Trigonal NbZrInC from first principles

This crystal was modelled from NbVInC (P-3m1; itself a constructed crystal) by replacing V by Zr.

Method
The geometry is from r2SCAN (500 eV cutoff) under symmetry constraints. Values from PBEsol and the machine-learned potential SevenNet-l3i5 follow a separate relaxation.

Computing times, on virtual CPUs of a shared AMD EPYC server
Method | k-points | One run
r2SCAN | 15×15×3 | 51 s on 1 CPU
PBEsol | 15×15×3 | 41 s on 1 CPU
r2SCAN+SOC | 15×15×3 | 1.9 min on 4 CPUs
SevenNet-l3i5 | n/a | under 1 s on 1 CPU
PBEsol+DMFT (w2dynamics) | 12×12×2 | not given
One run is the wall time to compute the 8-atom cell from scratch, at fixed geometry with those k-points, plus any analysis of its bands, orbitals and charges, which differs between methods. DMFT's k-points and times are for primitive cells, which can have fewer atoms, and one run covers its bands and all the iterations of its loop.

The formation energy's elemental references include diamond-cubic C. The density of states is a broadened average over interpolated bands, and can be 20% or more from the value at the Fermi level itself.

Structure
data_NbZrInC
_symmetry_space_group_name_H-M 'P-3m1'
_symmetry_Int_Tables_number 164
_cell_length_a 3.274
_cell_length_b 3.274
_cell_length_c 14.704
_cell_angle_alpha 90
_cell_angle_beta 90
_cell_angle_gamma 120
loop_
_atom_site_label
_atom_site_fract_x
_atom_site_fract_y
_atom_site_fract_z
C1 0 0 0
C2 0 0 0.5
Zr1 0.3333 0.6667 0.414
Nb1 0.3333 0.6667 0.0784
In1 0.6667 0.3333 0.2418

Stability
At 0 K, PBEsol finds no imaginary vibration at the zone centre.

Properties
Property | Method and value
Formation energy (eV/atom) | r2SCAN gives −0.698, PBEsol gives −0.645, SevenNet-l3i5 gives −0.577
Volume per atom (Å³) | r2SCAN gives 17.06, PBEsol gives 16.64, SevenNet-l3i5 gives 17.38
Bulk modulus (GPa) | r2SCAN gives 146, PBEsol gives 150, SevenNet-l3i5 gives 123
Density of states at E_F (states/eV per atom) | r2SCAN gives 0.31, PBEsol gives 0.32
Shear modulus (GPa) | r2SCAN gives 98, PBEsol gives 99, SevenNet-l3i5 gives 54
Debye temperature from elasticity (K) | r2SCAN gives 460, PBEsol gives 461, SevenNet-l3i5 gives 346
Highest phonon at Γ (cm⁻¹) | PBEsol gives 620, SevenNet-l3i5 gives 530

It has no band gap in r2SCAN, and the states at the Fermi level are mainly Nb d and Zr d. Dynamical mean-field theory (PBEsol+DMFT in w2dynamics; U = 3 eV and J = 0.48 eV on Nb d) describes the paramagnet at 600 K. Such results depend on U and J. The paramagnet is a Fermi liquid. It has a mass enhancement of 1.0 and no large unscreened d moment.